Relaxed structures from a DFT study of Cu substituting for Co at the Σ11 (113)[1-10] symmetric tilt grain boundary in fluorite CoSi2

They can include metastable forms and reference structures, such as a clean host or a free molecule. Learned potentials proposed many of the starting structures, and made any amorphous part.

A slab (Co59CuSi120, net moment 0.8 μB), relaxed in r2SCAN with the first 26 atoms held:
180
Lattice="9.3966 6.233 0 -5.638 6.233 0 0 0 36.9" pbc="T T F"
Si 1.898 6.158 16.86
Si 3.777 12.391 16.86
Si -1.894 6.297 16.988
Si 5.623 6.297 16.988
Co -0.006 2.196 17.152
Co 1.874 8.429 17.152
Si -3.769 4.502 17.34
Si 3.748 4.502 17.34
Si -0.004 4.662 17.339
Si 1.875 10.895 17.339
Co -3.834 6.801 18.39
Co 3.683 6.801 18.39
Co 0.057 6.857 18.439
Co 7.574 6.857 18.439
Si -1.757 2.994 18.504
Si 1.75 2.966 18.503
Si 0.123 9.226 18.504
Si 3.63 9.199 18.503
Si -3.775 4.689 19.567
Si 3.742 4.689 19.567
Si 0.009 4.753 19.599
Si 1.889 10.986 19.599
Si -1.894 6.41 19.857
Si 5.624 6.41 19.857
Si 0.006 0.122 19.954
Si 1.886 6.355 19.954
Si -0.046 3.308 6.502
Si 1.833 9.541 6.502
Co 0.043 5.592 6.836
Co 7.56 5.592 6.836
Si 0.107 7.9 7.226
Si 7.625 7.9 7.226
Si 1.733 1.738 7.258
Si 3.613 7.971 7.259
Si -1.783 6.137 7.972
Si 5.734 6.137 7.972
Si -5.604 6.228 7.971
Si 1.913 6.227 7.971
Co -1.922 8.365 8.243
Co 5.595 8.365 8.243
Co -0.018 2.237 8.615
Co 1.861 8.47 8.614
Si -3.781 4.382 8.698
Si 3.736 4.382 8.698
Si 0.026 4.478 8.771
Si 1.906 10.71 8.771
Si -1.976 2.723 9.588
Si 1.93 2.734 9.623
Si -0.096 8.956 9.588
Si 3.809 8.967 9.623
Co -1.923 5.003 9.905
Co 1.917 5.004 9.946
Co 5.594 5.003 9.905
Co 3.797 11.237 9.946
Si -1.897 7.276 10.334
Si 5.621 7.275 10.334
Si -0.006 0.995 10.457
Si 1.873 7.229 10.457
Si -0.017 5.571 11.12
Si 7.501 5.571 11.12
Si -3.75 5.572 11.176
Si 3.768 5.572 11.176
Co 1.9 1.593 11.616
Co -0.039 7.819 11.598
Co 3.779 7.826 11.616
Co 7.478 7.819 11.598
Si -1.896 3.874 11.955
Si 1.89 3.88 11.966
Si 5.622 3.874 11.955
Si 3.769 10.113 11.966
Si -0.013 2.16 12.794
Si -1.883 8.397 12.834
Si 1.866 8.394 12.794
Si 5.634 8.397 12.834
Co -0.008 4.467 13.11
Co 1.871 10.7 13.11
Co -3.758 4.453 13.177
Co 3.759 4.452 13.177
Si -3.767 6.714 13.621
Si 0 6.715 13.613
Si 3.751 6.714 13.621
Si 7.517 6.715 13.613
Si -1.875 5.024 14.346
Si 1.865 5.026 14.338
Si 5.642 5.024 14.346
Si 3.744 11.259 14.338
Co -0.007 1.048 14.875
Co -1.88 7.261 14.885
Co 1.873 7.281 14.874
Co 5.638 7.261 14.884
Si 3.762 3.315 15.136
Si -0.011 3.358 15.059
Si 5.642 9.548 15.136
Si 1.868 9.591 15.059
Si 1.946 1.595 16.057
Si 3.825 7.828 16.057
Si 7.436 7.85 16.075
Si -0.081 7.85 16.075
Co -1.856 3.929 16.399
Co 1.845 3.88 16.38
Co 5.661 3.929 16.399
Co 3.724 10.113 16.38
Co 1.869 4.016 20.518
Co -1.877 4.078 20.498
Co 5.641 4.078 20.5
Co 3.749 10.251 20.519
Si 1.875 1.737 20.763
Si -0.006 8 20.757
Si 3.761 7.972 20.76
Si 7.51 7.998 20.757
Si -0.014 3.448 21.741
Si 3.764 3.457 21.74
Si 1.868 9.689 21.749
Si 5.643 9.692 21.746
Co -1.883 7.414 21.929
Co 1.878 7.415 21.945
Co 5.639 7.415 21.935
Co -0.008 1.177 21.951
Si -1.893 5.17 22.519
Si 1.879 5.163 22.51
Si 5.635 5.172 22.52
Si 3.754 11.395 22.515
Si -3.76 6.85 23.209
Si 3.761 6.848 23.207
Si -0.004 6.855 23.209
Si 7.511 6.862 23.233
Co -3.767 4.592 23.726
Co -0.005 4.593 23.693
Co 3.756 4.591 23.716
Co 1.878 10.836 23.712
Si -0.014 2.297 24.015
Si -1.9 8.522 24.026
Si 1.879 8.535 24.01
Si 5.635 8.521 24.035
Si -1.874 4.016 24.885
Si 1.869 3.991 24.869
Si 5.641 4.03 24.891
Si 3.748 10.251 24.899
Co 1.832 1.706 25.233
Co 3.735 7.947 25.224
Co 0.014 7.977 25.217
Co 7.532 7.973 25.259
Si -3.78 5.703 25.716
Si 0.015 5.731 25.658
Si 3.762 5.707 25.707
Si 7.543 5.724 25.694
Si -1.89 7.381 26.373
Si 5.63 7.4 26.435
Si -0.018 1.177 26.534
Si 1.859 7.409 26.488
Co 1.849 5.141 26.881
Co -1.826 5.154 26.894
Co 5.685 5.168 26.916
Co 3.719 11.363 26.967
Si 1.821 2.846 27.224
Si 0.022 9.109 27.215
Si 3.694 9.057 27.182
Si -1.873 2.867 27.261
Si -3.681 4.61 28.032
Si 3.78 4.558 28.025
Si -0.012 4.548 28.111
Si 1.798 10.778 28.184
Co -1.892 8.535 28.277
Co 5.563 8.583 28.367
Co -0.037 2.32 28.633
Co 1.846 8.522 28.572
Si 0.035 0.066 28.949
Si 1.875 6.249 28.886
Si -1.858 6.305 28.919
Si 5.612 6.305 28.944
Co 3.785 10.191 29.247
Si 1.969 1.759 29.63
Si 7.383 8.036 29.588
Si -0.113 8.06 29.562
Si 3.752 7.893 29.656
Cu 1.431 4.123 29.984
Co 3.696 5.629 29.987
Co -3.739 5.703 29.976
Si 3.769 3.411 30.378
Si 5.811 9.75 30.414

A slab (Co59CuSi120, net moment 1.7 μB), relaxed in r2SCAN with the first 26 atoms held:
180
Lattice="9.3966 6.233 0 -5.638 6.233 0 0 0 36.9" pbc="T T F"
Si 1.898 6.158 16.86
Si 3.777 12.391 16.86
Si -1.894 6.297 16.988
Si 5.623 6.297 16.988
Co -0.006 2.196 17.152
Co 1.874 8.429 17.152
Si -3.769 4.502 17.34
Si 3.748 4.502 17.34
Si -0.004 4.662 17.339
Si 1.875 10.895 17.339
Co -3.834 6.801 18.39
Co 3.683 6.801 18.39
Co 0.057 6.857 18.439
Co 7.574 6.857 18.439
Si -1.757 2.994 18.504
Si 1.75 2.966 18.503
Si 0.123 9.226 18.504
Si 3.63 9.199 18.503
Si -3.775 4.689 19.567
Si 3.742 4.689 19.567
Si 0.009 4.753 19.599
Si 1.889 10.986 19.599
Si -1.894 6.41 19.857
Si 5.624 6.41 19.857
Si 0.006 0.122 19.954
Si 1.886 6.355 19.954
Si -0.045 3.308 6.503
Si 1.834 9.541 6.502
Co 0.043 5.592 6.835
Co 7.56 5.592 6.836
Si 0.108 7.9 7.225
Si 7.625 7.9 7.226
Si 1.733 1.738 7.258
Si 3.613 7.971 7.258
Si -1.783 6.137 7.972
Si 5.734 6.137 7.972
Si -5.604 6.228 7.971
Si 1.913 6.227 7.971
Co -1.922 8.365 8.242
Co 5.595 8.365 8.242
Co -0.018 2.237 8.615
Co 1.861 8.469 8.614
Si -3.781 4.382 8.699
Si 3.736 4.382 8.698
Si 0.026 4.478 8.771
Si 1.906 10.71 8.771
Si -1.976 2.722 9.588
Si 1.931 2.734 9.623
Si -0.096 8.955 9.588
Si 3.81 8.967 9.623
Co -1.923 5.003 9.905
Co 1.917 5.003 9.946
Co 5.594 5.003 9.905
Co 3.797 11.236 9.946
Si -1.896 7.275 10.334
Si 5.621 7.275 10.334
Si -0.006 0.995 10.457
Si 1.873 7.229 10.456
Si -0.017 5.571 11.12
Si 7.501 5.571 11.12
Si -3.75 5.572 11.176
Si 3.768 5.572 11.176
Co 1.9 1.593 11.616
Co -0.039 7.818 11.598
Co 3.779 7.826 11.616
Co 7.478 7.818 11.598
Si -1.896 3.873 11.955
Si 1.89 3.88 11.966
Si 5.622 3.873 11.955
Si 3.769 10.113 11.966
Si -0.014 2.16 12.794
Si -1.883 8.397 12.834
Si 1.866 8.393 12.794
Si 5.634 8.397 12.834
Co -0.008 4.466 13.11
Co 1.871 10.7 13.11
Co -3.758 4.452 13.177
Co 3.759 4.452 13.177
Si -3.767 6.714 13.621
Si 0 6.715 13.613
Si 3.751 6.714 13.621
Si 7.517 6.715 13.613
Si -1.875 5.024 14.346
Si 1.865 5.026 14.338
Si 5.642 5.024 14.346
Si 3.744 11.259 14.338
Co -0.007 1.048 14.874
Co -1.88 7.261 14.885
Co 1.873 7.281 14.874
Co 5.637 7.261 14.885
Si 3.762 3.315 15.136
Si -0.011 3.357 15.059
Si 5.642 9.548 15.136
Si 1.869 9.59 15.059
Si 1.946 1.595 16.057
Si 3.825 7.828 16.057
Si -0.081 7.85 16.075
Si 7.436 7.85 16.075
Co -1.856 3.929 16.399
Co 1.845 3.879 16.38
Co 5.661 3.929 16.399
Co 3.724 10.113 16.38
Co 1.869 4.015 20.518
Co -1.877 4.078 20.498
Co 5.641 4.079 20.498
Co 3.748 10.249 20.518
Si 1.878 1.737 20.759
Si -0.006 8.001 20.759
Si 3.758 7.971 20.759
Si 7.512 8 20.757
Si -0.014 3.451 21.744
Si 3.765 3.458 21.744
Si 5.643 9.691 21.742
Si 1.866 9.69 21.75
Co -0.005 1.178 21.949
Co -1.883 7.413 21.929
Co 1.876 7.414 21.95
Co 5.637 7.414 21.931
Si -1.887 5.17 22.521
Si 1.878 5.164 22.511
Si 5.631 5.171 22.521
Si 3.752 11.394 22.513
Si -3.759 6.846 23.203
Si 3.761 6.849 23.2
Si -0.007 6.862 23.22
Si 7.51 6.859 23.221
Co -3.765 4.591 23.72
Co -0.001 4.599 23.7
Co 3.756 4.593 23.723
Co 1.872 10.836 23.715
Si -0.012 2.298 24.015
Si -1.892 8.521 24.028
Si 1.869 8.536 24.012
Si 5.629 8.52 24.03
Si -1.875 4.013 24.883
Si 1.868 4.003 24.884
Si 5.642 4.037 24.908
Si 3.748 10.246 24.888
Co 1.843 1.7 25.224
Co 3.724 7.942 25.221
Co 0.011 7.983 25.236
Co 7.53 7.963 25.242
Si -3.771 5.698 25.71
Si 0.029 5.731 25.666
Si 3.745 5.714 25.698
Si 7.533 5.715 25.698
Si -1.887 7.391 26.407
Si 5.632 7.412 26.414
Si -0.022 1.161 26.511
Si 1.858 7.399 26.488
Co 1.839 5.135 26.933
Co -1.815 5.154 26.891
Co 5.676 5.19 26.96
Co 3.725 11.355 26.95
Si 1.806 2.813 27.184
Si -1.873 2.862 27.239
Si 0.017 9.101 27.236
Si 3.694 9.057 27.173
Si 3.805 4.513 27.929
Si -3.679 4.607 28.018
Si -0.06 4.54 28.151
Si 1.822 10.76 28.153
Co -1.933 8.568 28.324
Co 5.567 8.598 28.335
Co -0.025 2.293 28.594
Co 1.857 8.505 28.57
Si 0.043 0.061 28.938
Si -1.864 6.305 28.918
Si 1.776 6.298 28.93
Si 5.72 6.369 28.945
Co 1.958 4.026 29.221
Co 3.787 10.21 29.241
Si 3.789 7.927 29.645
Si -0.124 8.027 29.558
Si 7.403 8.07 29.597
Si 1.954 1.709 29.713
Co -3.743 5.678 29.979
Cu 3.802 5.603 30.118
Si 5.793 9.727 30.427
Si 3.801 3.281 30.541

A slab (Co59CuSi120, net moment 0.7 μB), relaxed in r2SCAN with the first 26 atoms held:
180
Lattice="9.3966 6.233 0 -5.638 6.233 0 0 0 36.9" pbc="T T F"
Si 1.898 6.158 16.86
Si 3.777 12.391 16.86
Si -1.894 6.297 16.988
Si 5.623 6.297 16.988
Co -0.006 2.196 17.152
Co 1.874 8.429 17.152
Si -3.769 4.502 17.34
Si 3.748 4.502 17.34
Si -0.004 4.662 17.339
Si 1.875 10.895 17.339
Co -3.834 6.801 18.39
Co 3.683 6.801 18.39
Co 0.057 6.857 18.439
Co 7.574 6.857 18.439
Si -1.757 2.994 18.504
Si 1.75 2.966 18.503
Si 0.123 9.226 18.504
Si 3.63 9.199 18.503
Si -3.775 4.689 19.567
Si 3.742 4.689 19.567
Si 0.009 4.753 19.599
Si 1.889 10.986 19.599
Si -1.894 6.41 19.857
Si 5.624 6.41 19.857
Si 0.006 0.122 19.954
Si 1.886 6.355 19.954
Si -0.458 3.489 6.431
Si 1.823 9.515 6.481
Co 7.514 5.55 6.836
Co 0.043 5.566 6.924
Si 7.564 7.849 7.179
Si 0.089 7.881 7.225
Cu 1.895 3.795 7.305
Si 3.675 7.987 7.268
Si 1.889 1.357 7.38
Si 1.952 6.223 7.885
Si -1.826 6.104 7.966
Si 5.695 6.159 7.969
Si 3.707 12.403 7.959
Co -1.917 8.409 8.283
Co 5.636 8.407 8.284
Co 0.076 2.231 8.376
Co 1.888 8.422 8.579
Si 3.804 4.397 8.725
Si -3.755 4.4 8.754
Si 1.878 10.663 8.777
Si -0.06 4.46 8.858
Si -1.888 2.723 9.561
Si -0.045 8.951 9.599
Si 3.803 8.976 9.626
Si 1.898 2.694 9.685
Co 1.908 4.968 9.901
Co 5.604 5.019 9.919
Co 3.782 11.261 9.927
Co -1.931 5.016 9.97
Si 5.636 7.29 10.339
Si 0.001 1.05 10.383
Si 1.878 7.217 10.447
Si -1.885 7.281 10.358
Si -0.004 5.575 11.138
Si 7.506 5.578 11.118
Si -3.776 5.572 11.19
Si 3.754 5.568 11.165
Co 1.883 1.584 11.631
Co -0.025 7.816 11.604
Co 3.777 7.821 11.613
Co 7.51 7.828 11.57
Si -1.899 3.873 11.975
Si 1.887 3.878 11.966
Si 5.625 3.873 11.956
Si 3.769 10.113 11.959
Si -0.013 2.159 12.798
Si -1.882 8.386 12.83
Si 1.873 8.393 12.793
Si 5.648 8.389 12.816
Co 0 4.468 13.118
Co 1.874 10.702 13.106
Co -3.768 4.442 13.187
Co 3.753 4.449 13.167
Si -3.77 6.709 13.628
Si -0.001 6.719 13.623
Si 3.755 6.713 13.618
Si 7.521 6.722 13.596
Si -1.876 5.025 14.345
Si 1.87 5.029 14.344
Si 5.642 5.023 14.34
Si 3.74 11.261 14.34
Co -0.011 1.048 14.879
Co -1.881 7.262 14.89
Co 1.877 7.282 14.874
Co 5.642 7.259 14.878
Si 3.761 3.315 15.132
Si -0.009 3.355 15.062
Si 5.641 9.541 15.139
Si 1.868 9.591 15.057
Si 1.944 1.595 16.059
Si 3.828 7.828 16.054
Si 7.434 7.849 16.077
Si -0.081 7.851 16.075
Co -1.857 3.93 16.399
Co 1.845 3.88 16.381
Co 5.661 3.931 16.396
Co 3.724 10.113 16.382
Co 1.869 4.016 20.518
Co -1.877 4.077 20.498
Co 5.641 4.078 20.5
Co 3.748 10.25 20.517
Si 1.877 1.738 20.764
Si -0.005 7.999 20.758
Si 3.76 7.971 20.758
Si 7.512 7.999 20.759
Si -0.013 3.452 21.745
Si 3.763 3.46 21.745
Si 1.868 9.688 21.747
Si 5.643 9.691 21.742
Co -1.881 7.415 21.931
Co 1.878 7.413 21.946
Co 5.636 7.414 21.93
Co -0.005 1.179 21.952
Si -1.888 5.17 22.519
Si 1.879 5.162 22.513
Si 5.631 5.17 22.522
Si 3.753 11.396 22.51
Si 3.761 6.847 23.204
Si -3.758 6.853 23.214
Si -0.004 6.856 23.212
Si 7.509 6.859 23.22
Co -3.768 4.592 23.718
Co 0.001 4.597 23.702
Co 3.755 4.596 23.727
Co 1.875 10.835 23.71
Si -0.011 2.299 24.017
Si -1.893 8.526 24.029
Si 1.878 8.535 24.005
Si 5.628 8.52 24.028
Si -1.875 4.011 24.872
Si 1.87 4.006 24.895
Si 5.64 4.032 24.899
Si 3.748 10.243 24.886
Co 1.839 1.721 25.239
Co 3.728 7.936 25.221
Co 0.022 7.977 25.22
Co 7.526 7.963 25.242
Si -3.779 5.711 25.701
Si 0.025 5.726 25.675
Si 3.752 5.697 25.726
Si 7.535 5.72 25.691
Si -1.884 7.371 26.369
Si 5.628 7.407 26.429
Si -0.017 1.169 26.506
Si 1.861 7.41 26.499
Co -1.828 5.146 26.868
Co 1.844 5.14 26.94
Co 5.678 5.172 26.937
Co 3.721 11.358 26.945
Si -1.872 2.869 27.234
Si 0.043 9.111 27.217
Si 3.697 9.062 27.169
Si 1.804 2.852 27.259
Si -3.678 4.648 28.019
Si -0.02 4.527 28.138
Si 3.772 4.562 28.075
Co -1.881 8.546 28.25
Si 1.81 10.783 28.174
Co 5.571 8.63 28.34
Co -0.056 2.275 28.58
Co 1.874 8.533 28.578
Si 0.04 0.057 28.929
Si -1.825 6.307 28.912
Si 1.963 6.281 28.867
Si 5.64 6.369 28.906
Co 3.789 10.208 29.232
Si 1.984 1.792 29.608
Si -0.109 8.092 29.56
Si 7.388 8.058 29.578
Si 3.789 7.929 29.684
Co -3.729 5.727 29.963
Co 3.786 5.677 30.019
Si 3.726 3.405 30.361
Si 5.818 9.773 30.392

A slab (Co59CuSi120), relaxed in r2SCAN with the first 26 atoms held:
180
Lattice="9.3966 6.233 0 -5.638 6.233 0 0 0 36.9" pbc="T T F"
Si 1.898 6.158 16.86
Si 3.777 12.391 16.86
Si -1.894 6.297 16.988
Si 5.623 6.297 16.988
Co -0.006 2.196 17.152
Co 1.874 8.429 17.152
Si -3.769 4.502 17.34
Si 3.748 4.502 17.34
Si -0.004 4.662 17.339
Si 1.875 10.895 17.339
Co -3.834 6.801 18.39
Co 3.683 6.801 18.39
Co 0.057 6.857 18.439
Co 7.574 6.857 18.439
Si -1.757 2.994 18.504
Si 1.75 2.966 18.503
Si 0.123 9.226 18.504
Si 3.63 9.199 18.503
Si -3.775 4.689 19.567
Si 3.742 4.689 19.567
Si 0.009 4.753 19.599
Si 1.889 10.986 19.599
Si -1.894 6.41 19.857
Si 5.624 6.41 19.857
Si 0.006 0.122 19.954
Si 1.886 6.355 19.954
Si 1.821 9.484 6.43
Si -0.002 3.303 6.493
Co 0.058 5.586 6.828
Cu 7.543 5.59 6.779
Si 0.094 7.892 7.207
Si 7.659 7.955 7.201
Si 1.759 1.752 7.255
Si 3.661 8.008 7.25
Si 5.527 6.094 7.975
Si -1.759 6.163 7.971
Si 1.893 6.194 7.992
Si -5.529 6.275 7.953
Co 5.628 8.351 8.237
Co -1.906 8.384 8.263
Co 1.887 8.427 8.548
Co -0.003 2.256 8.629
Si -3.782 4.361 8.709
Si 3.75 4.408 8.663
Si 0.033 4.482 8.774
Si 1.861 10.625 8.834
Si -1.96 2.715 9.595
Si 1.942 2.743 9.632
Si -0.065 8.95 9.593
Si 3.809 8.961 9.618
Co -1.929 5.004 9.889
Co 5.606 5.002 9.949
Co 3.772 11.243 9.901
Co 1.925 5.008 9.956
Si -1.891 7.279 10.338
Si 5.628 7.272 10.331
Si 1.873 7.251 10.444
Si -0.003 0.999 10.455
Si -0.014 5.568 11.117
Si 7.508 5.577 11.134
Si -3.764 5.568 11.159
Si 3.77 5.573 11.187
Co 1.901 1.586 11.618
Co -0.036 7.809 11.604
Co 3.782 7.833 11.611
Co 7.481 7.82 11.6
Si -1.897 3.878 11.949
Si 3.765 10.122 11.948
Si 1.894 3.874 11.971
Si 5.62 3.862 11.967
Si -0.011 2.158 12.794
Si -1.881 8.396 12.834
Si 1.869 8.392 12.794
Si 5.635 8.395 12.832
Co -0.008 4.463 13.109
Co 1.876 10.7 13.116
Co -3.763 4.454 13.165
Co 3.758 4.452 13.186
Si -3.766 6.714 13.623
Si 0.001 6.713 13.615
Si 3.753 6.718 13.616
Si 7.517 6.717 13.617
Si -1.878 5.023 14.342
Si 1.863 5.028 14.338
Si 5.644 5.026 14.347
Si 3.747 11.26 14.338
Co -0.006 1.048 14.875
Co -1.88 7.26 14.886
Co 1.873 7.28 14.876
Co 5.638 7.264 14.887
Si 3.762 3.312 15.14
Si -0.013 3.357 15.059
Si 1.87 9.588 15.061
Si 5.641 9.551 15.13
Si 1.946 1.594 16.059
Si -0.081 7.849 16.076
Si 3.825 7.829 16.056
Si 7.436 7.851 16.077
Co -1.857 3.93 16.397
Co 1.844 3.881 16.38
Co 5.661 3.928 16.4
Co 3.725 10.113 16.38
Co 1.869 4.016 20.517
Co -1.877 4.078 20.499
Co 5.641 4.079 20.499
Co 3.748 10.249 20.518
Si 1.878 1.738 20.759
Si -0.006 8 20.758
Si 3.758 7.971 20.759
Si 7.511 7.999 20.758
Si -0.013 3.453 21.745
Si 3.764 3.459 21.744
Si 1.866 9.686 21.745
Si 5.643 9.692 21.745
Co -0.004 1.18 21.95
Co -1.882 7.415 21.93
Co 1.876 7.413 21.95
Co 5.636 7.415 21.93
Si -1.888 5.171 22.52
Si 1.877 5.163 22.509
Si 5.63 5.171 22.52
Si 3.756 11.397 22.509
Si -3.758 6.849 23.204
Si 3.76 6.849 23.203
Si -0.007 6.861 23.221
Si 7.51 6.861 23.221
Co -3.765 4.594 23.724
Co -0.002 4.601 23.703
Co 3.753 4.593 23.724
Co 1.878 10.834 23.704
Si -0.01 2.301 24.013
Si -1.892 8.521 24.03
Si 1.87 8.535 24.013
Si 5.626 8.521 24.03
Si -1.875 4.027 24.89
Si 1.869 4.01 24.886
Si 5.643 4.027 24.89
Si 3.748 10.242 24.886
Co 1.843 1.705 25.225
Co 3.723 7.938 25.225
Co 0.012 7.976 25.238
Co 7.529 7.976 25.238
Si -3.77 5.705 25.711
Si 0.033 5.728 25.675
Si 3.747 5.705 25.711
Si 7.55 5.728 25.675
Si -1.886 7.407 26.418
Si 5.631 7.408 26.418
Si -0.024 1.166 26.505
Si 1.855 7.4 26.504
Co 1.841 5.126 26.945
Co -1.815 5.177 26.904
Co 5.702 5.177 26.904
Co 3.721 11.359 26.945
Si 1.808 2.824 27.177
Si -1.876 2.875 27.232
Si 0.004 9.108 27.232
Si 3.687 9.057 27.177
Si -3.681 4.613 28.015
Si 3.836 4.613 28.015
Si -0.068 4.55 28.167
Si 1.812 10.783 28.167
Co -1.944 8.599 28.337
Co 5.573 8.599 28.338
Co -0.043 2.297 28.575
Co 1.836 8.53 28.575
Si 0.012 0.059 28.933
Si -1.862 6.332 28.939
Si 1.891 6.292 28.933
Si 5.655 6.331 28.939
Co 1.912 3.968 29.231
Co 3.792 10.201 29.231
Si -0.124 8.045 29.567
Si 7.394 8.045 29.568
Si 1.912 1.696 29.654
Si 3.791 7.929 29.654
Co -3.76 5.688 29.97
Co 3.757 5.688 29.969
Si 3.923 3.504 30.416
Si 5.802 9.737 30.416
